Relaxed structures from a DFT study of interstitial H in amorphous Ga-Zn oxide (Ga:Zn = 5:1)

They can include metastable forms and reference structures, such as a clean host or a free molecule. Learned potentials proposed many of the starting structures, and made any amorphous part.

A periodic cell (Ga60HO102Zn12, charge -1), relaxed in HSE06:
175
Lattice="12.8299 0 0 0 12.8299 0 0 0 12.8299" pbc="T T T"
Ga 5.464 3.618 0.104
O 10.037 4.705 0.109
Ga 1.135 7.57 0.06
O 9.504 8.533 0.083
O 12.135 6.617 0.153
O 0.093 3.992 0.327
Ga 5.539 6.911 0.393
Ga 11.196 8.196 0.532
O 3.058 3.262 0.593
O 4.772 5.229 0.738
O 0.092 11.576 0.696
O 3.626 0.662 0.788
O 11.447 1.45 0.949
Ga 0.265 2.246 0.903
O 4.175 7.979 0.932
Ga 8.545 4.067 0.956
Ga 3.771 11.76 1.034
Ga 7.254 1.292 1.072
Ga 2.946 5.059 1.051
Ga 11.639 5.061 1.155
O 5.539 11.161 1.173
Ga 8.847 11.389 1.213
O 8.881 2.258 1.268
O 5.931 2.498 1.464
Ga 8.386 8.304 1.487
O 2.833 10.263 1.498
Ga 11.592 12.506 1.53
O 6.867 7.216 1.597
O 1.486 7.979 1.848
Zn 0.875 9.969 1.816
Ga 3.084 1.918 1.904
O 7.631 12.623 2.027
O 7.965 9.978 2.175
O 11.316 8.684 2.333
O 1.295 1.904 2.436
O 10.345 11.407 2.376
Zn 10.316 2.144 2.65
O 11.138 3.879 2.565
O 7.947 4.499 2.577
O 9.143 6.948 2.557
Zn 3.761 8.835 2.615
O 2.266 5.212 2.74
O 12.194 6.112 2.812
Ga 6.552 11.139 2.832
Ga 7.413 6.191 3.142
Ga 1.139 6.671 3.072
Zn 6.346 3.46 3.188
O 12.077 0.479 3.288
O 3.868 2.544 3.411
Ga 10.686 7.327 3.45
O 12.822 10.45 3.514
O 4.667 12.451 3.522
Ga 10.966 10.175 3.631
O 5.369 9.857 3.701
O 5.919 5.193 3.861
Zn 2.404 3.791 4.139
Ga 11.701 4.678 4.136
O 9.535 1.178 4.249
O 6.489 1.848 4.242
O 2.801 9.85 4.208
Ga 0.801 1.035 4.263
Ga 4.741 1.238 4.386
O 4.252 7.442 4.383
O 7.265 11.756 4.539
O 7.283 7.397 4.589
O 10.104 8.784 4.573
Ga 4.17 11.073 4.601
Ga 7.823 0.689 4.666
O 1.399 7.341 4.726
O 1.989 12.454 4.723
Ga 11.028 0.249 4.808
Ga 1.215 10.794 4.763
O 10.676 6.073 4.883
Ga 5.776 8.531 5.008
O 0.49 4.888 5.108
Ga 4.748 5.785 5.069
O 1.509 2.441 5.24
O 11.568 3.089 5.169
O 10.715 11.321 5.243
Ga 2.782 8.417 5.482
Ga 8.573 8.402 5.545
O 3.6 4.46 5.588
H 10.705 3.108 5.652
O 12.506 0.538 5.842
O 7.109 9.433 5.97
O 4.077 1.427 6.119
Ga 1.171 6.183 6.293
O 1.294 9.762 6.262
Ga 0.354 3.379 6.355
O 4.46 8.891 6.406
Ga 7.249 11.33 6.397
O 4.236 11.476 6.379
O 7.468 0.442 6.545
Ga 10.84 6.625 6.61
Zn 2.787 12.815 6.617
Ga 4.165 3.139 6.734
O 5.345 6.171 6.87
O 2.538 7.26 6.95
O 6.054 3.304 7.039
O 12.555 7.238 7.041
O 9.451 7.742 7.03
Ga 9.377 3.986 7.065
Ga 10.527 11.211 7.09
O 8.818 10.667 7.217
O 1.295 4.707 7.51
Ga 0.213 8.959 7.471
Ga 7.152 1.871 7.638
O 8.176 5.426 7.649
Ga 6.466 4.999 7.74
Ga 12.587 0.634 7.775
O 12.517 2.508 7.809
Ga 4.658 10.211 7.814
Ga 4.147 7.224 7.865
O 1.329 12.38 7.886
O 10.837 12.811 7.912
O 10.694 5.386 7.965
O 11.521 9.909 7.991
O 6.401 10.82 8.082
O 8.718 2.549 8.258
O 3.693 3.385 8.512
Ga 7.834 9.678 8.498
Ga 9.037 6.725 8.77
O 4.598 8.64 8.948
O 7.517 7.921 9.001
O 1.24 9.18 8.98
Ga 1.701 10.954 9.031
Zn 9.799 1.185 9.126
Ga 2.317 4.766 9.072
O 3.543 11.193 9.066
O 6.184 1.556 9.246
Zn 11.998 6.124 9.269
O 3.46 6.202 9.277
O 6.175 4.58 9.547
Ga 5.125 3.053 9.639
O 10.63 7.54 9.572
Ga 10.693 9.335 9.617
Zn 12.198 2.818 9.709
O 12.58 0.949 9.788
Zn 2.216 7.644 9.947
O 9.002 10.013 9.863
O 0.921 6.136 10.045
O 8.708 12.728 10.092
Zn 5.962 8.15 10.249
O 8.898 5.46 10.354
O 2.961 0.852 10.534
Ga 7.066 0.551 10.575
O 1.87 3.698 10.613
O 11.879 4.512 10.576
Ga 3.985 12.131 10.602
O 1.071 11.461 10.735
Ga 1.119 0.476 10.825
O 10.179 2.46 10.79
Ga 7.183 5.293 10.948
O 11.156 10.58 10.922
O 5.788 12.122 10.97
Ga 10.123 4.284 11.115
Ga 9.376 11.346 11.183
O 4.661 2.929 11.404
Ga 0.712 4.901 11.542
O 6.197 6.698 11.518
Ga 2.833 2.429 11.699
O 2.283 8.455 11.687
O 5.445 9.266 11.762
Ga 12.683 10.718 11.916
O 7.534 1.321 12.119
O 3.56 11.141 12.071
O 1.21 1.564 12.294
Ga 6.195 10.827 12.296
Zn 9.763 1.404 12.377
O 7.993 10.916 12.387
O 7.201 4.219 12.452
Ga 3.669 9.299 12.504
O 1.929 5.887 12.623
O 12.722 9.056 12.689
O 10.043 12.302 12.785

A periodic cell (Ga60HO102Zn12, charge -1), relaxed in r2SCAN:
175
Lattice="12.8299 0 0 0 12.8299 0 0 0 12.8299" pbc="T T T"
O 9.516 8.539 0.016
O 10.042 12.301 0.003
Ga 5.656 3.689 0.112
O 10.14 4.707 0.066
Ga 1.157 7.591 0.113
O 12.182 6.661 0.193
Ga 5.575 6.978 0.349
O 0.078 4.053 0.496
Ga 11.218 8.234 0.48
O 3.054 3.284 0.643
O 4.864 5.253 0.732
O 0.094 11.693 0.655
O 3.718 0.642 0.752
Ga 0.288 2.25 0.804
O 11.432 1.527 0.9
Ga 8.687 4.045 0.954
O 4.13 7.914 0.97
Ga 7.17 1.247 1.123
Ga 3.049 5.084 1.133
Ga 3.8 11.747 1.118
O 5.558 11.081 1.222
Ga 8.851 11.395 1.248
O 8.81 2.204 1.286
Ga 11.592 5.115 1.308
Ga 8.437 8.268 1.449
Ga 11.517 12.548 1.438
O 5.829 2.451 1.454
O 2.813 10.258 1.521
O 6.815 7.367 1.626
Zn 0.834 10.026 1.747
Ga 3.142 1.892 1.866
O 1.5 7.971 1.982
O 7.601 12.593 2.109
O 7.544 4.594 2.2
O 8.056 9.938 2.191
O 1.325 1.692 2.273
O 11.273 8.722 2.283
O 10.343 11.468 2.434
O 9.144 6.862 2.483
Zn 10.328 2.073 2.58
O 10.475 4.026 2.628
Zn 3.445 8.632 2.631
O 2.32 5.233 2.817
Ga 6.609 10.973 2.844
O 12.13 6.108 2.851
Ga 7.285 6.203 3.075
Zn 6.223 3.445 3.16
Ga 1.053 6.597 3.162
O 11.926 0.62 3.264
Ga 10.701 7.314 3.394
O 3.77 2.515 3.457
O 0.006 10.482 3.463
O 4.478 12.408 3.547
Ga 10.991 10.18 3.614
O 5.465 9.806 3.832
O 5.815 5.161 3.888
Ga 0.733 1.142 4.039
O 9.437 1.157 4.2
O 6.385 1.789 4.193
Zn 2.429 3.821 4.157
O 2.788 9.79 4.245
Ga 9.713 4.534 4.266
Ga 4.641 1.186 4.413
H 8.195 4.422 4.527
O 4.237 7.43 4.458
O 10.146 8.819 4.547
Ga 7.736 0.618 4.561
O 7.31 7.338 4.578
Ga 4.216 10.956 4.628
O 7.27 11.649 4.551
Ga 10.939 0.301 4.812
O 0.917 2.842 4.783
Ga 1.202 10.776 4.761
O 1.731 12.552 4.773
O 10.249 6.23 4.88
O 1.414 7.078 4.882
Ga 4.685 5.764 5.135
Ga 5.857 8.473 5.123
O 10.953 11.389 5.35
Ga 2.739 8.306 5.542
O 10.44 3.493 5.611
Ga 8.742 8.133 5.569
O 3.513 4.445 5.705
O 12.274 1.103 5.833
Ga 12.303 3.277 5.895
O 12.593 5.13 5.867
O 3.902 1.475 6.117
O 7.295 9.229 6.171
O 1.255 9.656 6.219
Ga 7.347 11.286 6.398
O 4.141 11.47 6.382
O 7.456 0.418 6.473
Ga 11.165 6.364 6.507
O 4.488 8.873 6.473
Ga 1.194 6.014 6.647
Zn 2.698 12.794 6.582
Ga 4.228 3.138 6.804
O 5.425 6.129 6.906
O 6.132 3.252 6.976
O 2.632 7.158 7.059
O 9.716 7.616 7.055
Ga 10.62 11.257 7.185
O 8.906 10.739 7.255
Ga 9.903 3.814 7.407
O 8.424 5.184 7.44
O 12.646 7.221 7.381
Ga 7.246 1.838 7.575
Ga 6.671 4.957 7.635
Ga 0.232 8.979 7.562
Ga 12.528 0.862 7.728
O 11.774 2.816 7.669
O 1.175 12.356 7.715
Ga 4.663 10.266 7.843
Ga 4.281 7.279 7.928
O 1.373 4.686 8.034
O 6.437 10.81 8.021
O 8.905 2.419 8.062
O 10.801 5.35 8.072
O 11.551 9.924 8.083
O 10.967 12.802 8.126
Ga 7.845 9.52 8.328
O 3.891 3.407 8.609
Ga 9.206 6.603 8.655
O 7.577 7.742 8.894
O 4.717 8.721 9.011
O 1.333 9.275 9.011
Ga 1.659 11.073 8.981
Zn 0.07 3.525 9.079
O 3.514 11.291 9.054
O 6.362 1.559 9.239
Zn 9.926 1.227 9.268
O 0.373 1.582 9.331
Ga 2.703 4.798 9.278
Zn 12.119 6.335 9.41
O 6.372 4.59 9.466
O 3.639 6.344 9.455
Ga 10.632 9.299 9.633
Ga 5.352 3.063 9.701
O 10.623 7.518 9.687
O 8.911 9.933 9.831
Zn 2.275 7.751 10.017
O 8.777 12.705 10.117
O 9.054 5.353 10.244
Zn 6.087 8.106 10.257
O 0.892 6.444 10.405
Ga 7.105 0.454 10.572
Ga 1.217 0.702 10.638
O 3.107 0.926 10.554
O 12.048 4.513 10.564
O 0.934 11.697 10.622
Ga 4.007 12.138 10.636
O 10.08 2.413 10.841
O 2.047 3.873 10.766
Ga 7.365 5.281 10.91
O 5.83 12.004 10.901
O 11.113 10.55 10.952
Ga 10.307 4.216 11.084
Ga 9.335 11.261 11.171
O 4.786 2.998 11.433
O 6.36 6.666 11.526
Ga 2.955 2.499 11.742
Ga 0.738 5.007 11.673
O 2.276 8.549 11.764
O 5.495 9.143 11.86
Ga 12.684 10.812 11.884
O 3.634 11.133 12.108
O 7.469 1.177 12.169
O 1.238 1.662 12.183
O 7.367 4.102 12.326
Ga 6.185 10.771 12.311
Zn 9.612 1.376 12.377
O 7.989 10.907 12.42
Ga 3.693 9.296 12.588
O 1.991 5.925 12.77
O 12.772 9.169 12.763

A periodic cell (Ga60HO102Zn12, charge -1), relaxed in HSE06:
175
Lattice="12.8299 0 0 0 12.8299 0 0 0 12.8299" pbc="T T T"
O 9.52 8.521 0.035
O 10.038 12.295 0.001
Ga 5.636 3.676 0.112
O 10.133 4.7 0.073
Ga 1.154 7.582 0.107
O 12.177 6.659 0.202
Ga 5.579 6.948 0.37
O 0.066 4.047 0.486
Ga 11.222 8.23 0.488
O 3.055 3.266 0.64
O 0.075 11.686 0.645
O 4.846 5.238 0.737
O 3.705 0.626 0.771
Ga 0.276 2.247 0.796
O 11.43 1.515 0.899
Ga 8.666 4.042 0.932
O 4.166 7.939 0.956
Ga 7.181 1.249 1.121
Ga 3.031 5.061 1.134
Ga 3.797 11.732 1.106
O 5.555 11.081 1.219
Ga 8.847 11.39 1.242
O 8.813 2.21 1.283
Ga 11.592 5.11 1.313
Ga 11.507 12.542 1.431
O 5.845 2.452 1.454
Ga 8.437 8.262 1.46
O 2.799 10.263 1.517
O 6.831 7.335 1.628
Zn 0.824 10.027 1.737
Ga 3.114 1.877 1.866
O 1.508 7.954 1.973
O 7.598 12.585 2.09
O 7.572 4.589 2.214
O 8.044 9.938 2.179
O 1.302 1.693 2.269
O 11.281 8.728 2.285
O 10.34 11.463 2.426
O 9.151 6.872 2.504
Zn 10.327 2.078 2.581
O 10.516 4.022 2.644
Zn 3.425 8.645 2.602
O 2.309 5.214 2.814
O 12.135 6.121 2.842
Ga 6.609 10.979 2.843
Ga 7.307 6.195 3.094
Zn 6.247 3.443 3.162
Ga 1.058 6.588 3.158
O 11.914 0.621 3.264
Ga 10.713 7.327 3.394
O 3.752 2.489 3.451
O 0.007 10.483 3.462
Ga 10.994 10.188 3.613
O 4.484 12.401 3.572
O 5.479 9.813 3.843
O 5.839 5.156 3.903
Ga 0.718 1.14 4.04
O 9.43 1.157 4.209
O 6.384 1.79 4.202
Zn 2.432 3.808 4.167
O 2.797 9.784 4.245
Ga 9.748 4.559 4.261
Ga 4.641 1.184 4.41
H 8.222 4.491 4.525
O 4.254 7.419 4.468
O 10.143 8.829 4.538
Ga 7.734 0.628 4.583
O 7.316 7.341 4.588
Ga 4.224 10.946 4.639
O 7.269 11.664 4.551
Ga 1.211 10.769 4.75
Ga 10.935 0.305 4.811
O 0.906 2.836 4.784
O 1.716 12.549 4.771
O 10.293 6.244 4.88
O 1.428 7.067 4.875
Ga 4.704 5.759 5.141
Ga 5.863 8.474 5.121
O 10.94 11.397 5.348
Ga 2.752 8.293 5.528
O 10.441 3.509 5.614
Ga 8.746 8.145 5.565
O 3.541 4.431 5.699
O 12.268 1.098 5.833
Ga 12.302 3.284 5.899
O 12.601 5.131 5.884
O 3.91 1.475 6.115
O 7.304 9.237 6.163
O 1.246 9.648 6.2
Ga 7.351 11.284 6.391
O 4.127 11.455 6.389
O 7.451 0.42 6.482
Ga 11.171 6.368 6.516
O 4.494 8.871 6.463
Zn 2.698 12.792 6.571
Ga 1.19 6.026 6.656
Ga 4.241 3.13 6.805
O 5.424 6.119 6.918
O 6.138 3.249 6.996
O 2.636 7.158 7.047
O 9.709 7.608 7.045
Ga 10.619 11.26 7.18
O 8.906 10.746 7.252
Ga 9.9 3.822 7.403
O 12.647 7.231 7.38
O 8.419 5.182 7.46
Ga 7.252 1.837 7.586
Ga 6.67 4.955 7.649
Ga 0.233 8.99 7.551
Ga 12.528 0.859 7.724
O 11.781 2.813 7.662
O 1.182 12.362 7.724
Ga 4.665 10.257 7.84
Ga 4.276 7.274 7.923
O 1.371 4.701 8.047
O 6.436 10.804 8.008
O 8.912 2.421 8.054
O 10.796 5.351 8.07
O 11.546 9.924 8.073
O 10.971 12.8 8.122
Ga 7.846 9.527 8.32
O 3.899 3.406 8.608
Ga 9.201 6.61 8.652
O 7.586 7.757 8.896
O 4.725 8.71 8.993
O 1.332 9.287 8.995
Ga 1.665 11.078 8.984
Zn 0.069 3.521 9.077
O 3.518 11.283 9.064
O 6.374 1.57 9.25
Zn 9.926 1.231 9.267
O 0.369 1.575 9.329
Ga 2.711 4.788 9.274
O 3.616 6.345 9.443
Zn 12.1 6.339 9.426
O 6.368 4.594 9.477
Ga 10.626 9.306 9.621
Ga 5.356 3.066 9.704
O 10.609 7.529 9.673
O 8.915 9.95 9.817
Zn 2.252 7.746 10.017
O 8.777 12.714 10.128
O 9.048 5.36 10.257
Zn 6.093 8.111 10.258
O 0.859 6.466 10.441
Ga 7.108 0.462 10.582
Ga 1.21 0.698 10.636
O 3.097 0.919 10.563
O 12.041 4.513 10.561
O 0.926 11.696 10.621
Ga 4.005 12.137 10.639
O 10.081 2.42 10.844
O 2.045 3.879 10.764
Ga 7.359 5.291 10.917
O 11.109 10.545 10.948
O 5.824 12.031 10.92
Ga 10.304 4.22 11.088
Ga 9.336 11.263 11.167
O 4.774 2.998 11.429
O 6.349 6.669 11.537
Ga 2.943 2.499 11.734
Ga 0.729 5.008 11.672
O 2.286 8.533 11.77
O 5.497 9.178 11.823
Ga 12.676 10.806 11.879
O 3.626 11.127 12.104
O 7.473 1.189 12.171
O 1.23 1.664 12.176
O 7.343 4.114 12.331
Ga 6.191 10.783 12.312
Zn 9.618 1.374 12.377
O 7.992 10.908 12.413
Ga 3.712 9.289 12.557
O 1.981 5.912 12.778
O 12.771 9.164 12.757

A periodic cell (Ga60HO102Zn12, charge -1), relaxed in r2SCAN:
175
Lattice="12.8299 0 0 0 12.8299 0 0 0 12.8299" pbc="T T T"
Ga 5.44 3.673 0.14
Ga 1.163 7.609 0.07
O 9.513 8.497 0.063
O 10.094 4.71 0.249
O 12.179 6.612 0.31
Ga 5.53 6.96 0.435
O 0.184 3.997 0.482
Ga 11.212 8.193 0.545
O 3.979 0.687 0.61
O 3.188 3.279 0.591
O 0.024 11.626 0.642
Ga 0.33 2.172 0.79
O 4.79 5.29 0.826
O 11.447 1.521 0.94
O 4.231 8.162 0.89
Ga 8.544 4.088 1.015
Ga 3.756 11.794 1.008
Ga 7.182 1.291 1.077
Ga 2.963 5.055 1.123
O 5.512 11.096 1.145
Ga 8.811 11.384 1.194
O 8.829 2.256 1.296
Ga 11.699 5.04 1.331
Ga 11.482 12.527 1.419
O 5.909 2.539 1.501
Ga 8.406 8.261 1.482
O 6.87 7.197 1.635
O 2.681 10.559 1.732
Ga 3.309 1.848 1.785
Zn 0.787 10.081 1.761
O 1.552 8.031 1.915
O 1.51 1.377 2.031
O 7.577 12.612 2.029
O 7.948 9.946 2.123
O 11.279 8.706 2.341
O 10.287 11.424 2.375
Zn 3.468 8.91 2.509
Zn 10.295 2.174 2.624
O 9.146 6.927 2.588
O 7.948 4.484 2.653
O 11.163 3.864 2.772
O 2.27 5.241 2.796
Ga 6.52 11.041 2.798
O 12.182 6.125 2.963
Ga 1.134 6.703 3.128
O 12.041 0.4 3.225
Zn 6.328 3.455 3.229
Ga 7.399 6.181 3.192
O 3.835 2.52 3.393
Ga 10.67 7.37 3.494
O 12.796 10.424 3.513
O 4.548 12.46 3.529
Ga 10.945 10.21 3.63
Ga 0.942 0.826 3.718
O 5.342 9.846 3.729
O 5.909 5.155 3.958
Zn 2.415 3.8 4.112
O 9.502 1.155 4.168
O 6.454 1.812 4.237
O 2.773 9.76 4.26
Ga 4.697 1.226 4.408
O 1.071 2.492 4.394
Ga 11.571 4.735 4.359
Ga 7.795 0.614 4.54
O 4.231 7.386 4.461
O 7.258 11.679 4.492
O 7.268 7.395 4.615
O 10.059 8.855 4.583
Ga 4.124 11.037 4.599
Ga 11.011 0.284 4.767
O 1.368 7.209 4.84
Ga 1.185 10.685 4.784
O 1.825 12.416 4.78
O 10.565 6.178 4.973
Ga 5.734 8.512 5.032
Ga 4.711 5.749 5.153
O 10.865 11.368 5.296
O 0.384 4.736 5.355
Ga 2.761 8.311 5.535
Ga 8.562 8.39 5.571
O 11.018 3.409 5.651
O 3.491 4.442 5.651
Ga 0.024 2.853 5.846
O 12.243 0.992 5.9
O 7.085 9.4 6.036
O 3.958 1.474 6.104
O 1.286 9.702 6.308
Ga 7.242 11.321 6.372
O 4.147 11.502 6.373
O 7.447 0.423 6.455
Ga 1.152 6.015 6.486
O 4.431 8.886 6.451
Zn 2.691 0.025 6.64
Ga 10.823 6.653 6.715
Ga 4.172 3.153 6.78
O 5.349 6.124 6.944
O 6.082 3.34 6.978
O 2.553 7.164 7.027
O 12.562 7.185 7.141
O 9.445 7.791 7.084
Ga 10.589 11.155 7.134
O 8.834 10.707 7.189
O 1.086 2.318 7.308
Ga 10.293 3.569 7.374
Ga 7.191 1.906 7.481
Ga 0.219 8.907 7.535
O 8.362 5.39 7.623
Ga 6.644 5.022 7.695
Ga 12.56 0.816 7.75
H 1.11 3.149 7.843
Ga 4.618 10.254 7.826
O 8.866 2.488 7.853
O 10.902 5.231 7.904
Ga 4.174 7.247 7.931
O 1.206 12.411 7.854
O 1.168 4.883 8.03
O 11.482 9.777 8
O 6.386 10.855 8.069
O 11.043 12.596 8.146
O 11.434 2.362 8.324
Ga 7.818 9.667 8.437
O 3.805 3.437 8.571
Ga 8.989 6.706 8.81
Zn 9.854 1.16 8.99
O 7.483 7.899 8.967
O 4.596 8.697 8.984
O 1.227 9.229 9.038
Ga 1.631 11.023 9.03
O 3.485 11.245 9.06
O 6.362 1.636 9.182
Ga 2.543 4.775 9.221
Zn 12.236 5.911 9.198
O 3.509 6.308 9.44
O 6.295 4.628 9.529
O 10.627 7.41 9.509
Ga 5.279 3.092 9.649
Ga 10.66 9.212 9.628
O 8.982 9.982 9.828
Zn 2.15 7.688 9.974
O 8.767 12.778 10.062
Zn 12.083 2.482 10.165
Zn 5.992 8.123 10.216
O 2.959 0.944 10.404
O 8.938 5.472 10.436
Ga 7.093 0.555 10.54
Ga 0.97 0.773 10.535
O 0.724 6.465 10.466
Ga 3.912 12.203 10.604
O 11.972 4.413 10.678
O 0.956 11.676 10.655
O 2.022 3.864 10.762
O 10.133 2.515 10.902
O 11.135 10.492 10.93
O 5.749 12.188 10.93
Ga 7.214 5.32 11.006
Ga 9.401 11.335 11.123
Ga 10.208 4.362 11.233
O 4.762 2.946 11.392
O 6.192 6.72 11.553
O 5.538 9.337 11.638
Ga 2.917 2.433 11.662
Ga 0.732 4.983 11.654
O 2.285 8.541 11.699
Ga 12.705 10.761 11.858
O 7.516 1.294 12.125
O 3.52 11.134 12.057
O 1.311 1.572 12.21
Ga 3.794 9.295 12.29
Ga 6.202 10.907 12.257
O 8.004 10.965 12.338
Zn 9.646 1.42 12.394
O 7.208 4.246 12.511
O 1.995 5.945 12.73
O 12.749 9.101 12.736
O 10.04 12.332 12.784

A periodic cell (Ga60HO102Zn12, charge -1), relaxed in HSE06:
175
Lattice="12.8299 0 0 0 12.8299 0 0 0 12.8299" pbc="T T T"
Ga 5.438 3.67 0.142
Ga 1.163 7.605 0.082
O 9.519 8.482 0.079
O 10.088 4.719 0.258
O 12.181 6.617 0.317
Ga 5.531 6.953 0.438
O 0.169 3.994 0.473
O 3.974 0.675 0.636
O 3.186 3.273 0.587
Ga 11.218 8.193 0.555
O 0.009 11.629 0.632
Ga 0.319 2.173 0.784
O 4.778 5.288 0.81
O 11.444 1.514 0.946
O 4.246 8.168 0.882
Ga 8.538 4.092 1.015
Ga 3.767 11.781 1.01
Ga 7.186 1.295 1.081
Ga 2.956 5.046 1.115
O 5.519 11.092 1.147
Ga 8.808 11.386 1.192
O 8.827 2.265 1.298
Ga 11.697 5.04 1.331
Ga 11.475 12.525 1.419
O 5.922 2.547 1.5
Ga 8.406 8.261 1.488
O 6.875 7.19 1.631
O 2.678 10.559 1.728
Ga 3.284 1.843 1.78
Zn 0.784 10.095 1.753
O 1.559 8.014 1.919
O 1.49 1.386 2.03
O 7.574 12.609 2.015
O 7.948 9.948 2.118
O 11.278 8.701 2.348
O 10.288 11.416 2.368
Zn 3.45 8.905 2.495
Zn 10.29 2.182 2.629
O 9.137 6.941 2.605
O 7.955 4.496 2.653
O 11.166 3.869 2.776
O 2.264 5.228 2.784
Ga 6.529 11.042 2.801
O 12.18 6.126 2.96
Ga 1.134 6.687 3.129
O 12.035 0.396 3.226
Zn 6.349 3.457 3.234
Ga 7.397 6.186 3.196
O 3.826 2.501 3.383
Ga 10.667 7.371 3.498
O 12.797 10.422 3.507
O 4.547 12.453 3.55
Ga 10.948 10.207 3.624
Ga 0.931 0.829 3.717
O 5.358 9.852 3.74
O 5.92 5.157 3.963
Zn 2.428 3.793 4.111
O 9.5 1.151 4.177
O 6.452 1.814 4.243
O 2.783 9.759 4.259
Ga 4.696 1.226 4.404
O 1.074 2.489 4.396
Ga 11.575 4.739 4.359
O 4.244 7.382 4.47
O 7.258 11.696 4.494
Ga 7.794 0.627 4.562
O 7.265 7.394 4.623
O 10.057 8.857 4.579
Ga 4.137 11.026 4.609
Ga 11.01 0.28 4.765
O 1.383 7.196 4.835
Ga 1.193 10.679 4.769
O 1.805 12.415 4.775
O 10.579 6.182 4.974
Ga 5.74 8.516 5.034
Ga 4.727 5.749 5.159
O 0.383 4.736 5.349
O 10.864 11.366 5.29
Ga 2.77 8.304 5.525
O 3.52 4.43 5.642
Ga 8.565 8.386 5.566
O 11.026 3.414 5.654
Ga 0.024 2.853 5.838
O 12.235 0.996 5.898
O 7.099 9.407 6.024
O 3.964 1.479 6.101
O 1.271 9.691 6.284
O 4.434 8.892 6.441
Ga 7.251 11.322 6.365
O 4.134 11.494 6.379
O 7.444 0.428 6.463
Ga 1.149 6.016 6.484
Zn 2.688 0.024 6.626
Ga 10.821 6.648 6.718
Ga 4.182 3.15 6.784
O 6.087 3.339 6.997
O 5.347 6.12 6.953
O 2.556 7.164 7.016
O 12.559 7.184 7.139
O 9.445 7.785 7.074
Ga 10.595 11.146 7.123
O 8.838 10.717 7.188
O 1.067 2.328 7.306
Ga 10.307 3.556 7.374
Ga 7.193 1.908 7.493
Ga 0.223 8.906 7.524
O 8.347 5.407 7.644
Ga 12.562 0.816 7.744
Ga 6.638 5.022 7.711
O 8.872 2.484 7.842
H 1.102 3.165 7.825
Ga 4.621 10.251 7.822
O 10.896 5.224 7.897
Ga 4.166 7.243 7.927
O 1.211 12.419 7.864
O 1.188 4.872 8.009
O 11.485 9.773 7.994
O 6.388 10.852 8.052
O 11.05 12.588 8.128
O 11.428 2.347 8.327
Ga 7.823 9.681 8.432
O 3.815 3.44 8.573
Ga 8.977 6.718 8.814
Zn 9.853 1.137 8.964
O 7.496 7.925 8.976
O 4.609 8.69 8.965
O 1.234 9.238 9.017
Ga 1.638 11.029 9.033
O 3.49 11.238 9.07
O 6.372 1.644 9.195
Ga 2.541 4.775 9.215
Zn 12.203 5.924 9.212
O 3.494 6.312 9.429
O 6.295 4.628 9.542
O 10.614 7.42 9.499
Ga 10.656 9.22 9.617
Ga 5.282 3.095 9.657
O 8.99 10 9.817
Zn 2.133 7.689 9.98
O 8.77 12.786 10.076
Zn 12.069 2.491 10.168
Zn 5.995 8.127 10.216
O 2.962 0.934 10.423
O 8.936 5.48 10.449
Ga 7.096 0.558 10.549
Ga 0.978 0.764 10.539
O 0.718 6.455 10.455
Ga 3.919 12.197 10.61
O 11.961 4.426 10.684
O 0.952 11.668 10.656
O 2.021 3.87 10.757
O 10.135 2.53 10.921
O 11.133 10.483 10.931
O 5.754 12.191 10.938
Ga 7.214 5.325 11.014
Ga 9.401 11.335 11.126
Ga 10.202 4.369 11.245
O 4.756 2.95 11.394
Ga 0.727 4.983 11.647
O 6.194 6.723 11.557
O 5.533 9.348 11.627
Ga 2.909 2.442 11.656
O 2.29 8.526 11.709
Ga 12.698 10.757 11.857
O 7.513 1.294 12.132
O 3.53 11.127 12.061
O 1.306 1.584 12.207
Ga 3.798 9.29 12.284
Ga 6.205 10.904 12.259
O 8.007 10.959 12.336
Zn 9.641 1.421 12.397
O 7.202 4.252 12.515
O 1.979 5.937 12.734
O 12.753 9.104 12.747
O 10.034 12.329 12.783
